Relaxed structures: Im-3m Fe(111) on P42/nmc HfO2(101)

3 cells of Fe(111) on 2 of HfO2(101), with [11-2] along [010]; the film is strained by +3.5% and +1.9% in the plane and −3.0% along its normal. The learned potential PET-MAD placed the film on the substrate, for up to three pairs of terminations. DFT then relaxed up to 6 Å on each side of the interface, with the rest of the substrate held and the rest of the film rigid, and the same atoms of each slab alone.

The strained slab of Im-3m Fe(111) alone (Fe42), relaxed in r2SCAN+rVV10:
42
Lattice="-7.1284 0 0 -3.5642 -6.265 0 0 0 24" pbc="T T F"
Fe -6.523 -5.07 6.86
Fe -2.959 -2.982 6.86
Fe -6.523 -0.894 6.86
Fe -8.899 -5.054 7.612
Fe -5.335 -2.966 7.612
Fe -1.771 -0.878 7.612
Fe -4.151 -5.046 8.235
Fe -7.715 -2.958 8.235
Fe -4.151 -0.87 8.235
Fe -6.53 -5.05 9.157
Fe -2.966 -2.962 9.157
Fe -6.53 -0.874 9.157
Fe -8.907 -5.049 9.98
Fe -5.343 -2.96 9.98
Fe -1.779 -0.872 9.98
Fe -4.159 -5.052 10.764
Fe -7.724 -2.963 10.764
Fe -4.159 -0.875 10.764
Fe -6.54 -5.053 11.586
Fe -2.975 -2.965 11.586
Fe -6.54 -0.877 11.586
Fe -8.914 -5.055 12.4
Fe -5.35 -2.967 12.4
Fe -1.785 -0.878 12.4
Fe -4.162 -5.055 13.2
Fe -7.726 -2.967 13.2
Fe -4.162 -0.878 13.2
Fe -6.538 -5.055 13.999
Fe -2.974 -2.967 13.999
Fe -6.538 -0.878 13.999
Fe -8.914 -5.055 14.799
Fe -5.35 -2.967 14.799
Fe -1.785 -0.878 14.799
Fe -4.162 -5.055 15.599
Fe -7.726 -2.967 15.599
Fe -4.162 -0.878 15.599
Fe -6.538 -5.055 16.399
Fe -2.974 -2.967 16.399
Fe -6.538 -0.878 16.399
Fe -8.914 -5.055 17.198
Fe -5.35 -2.967 17.198
Fe -1.785 -0.878 17.198
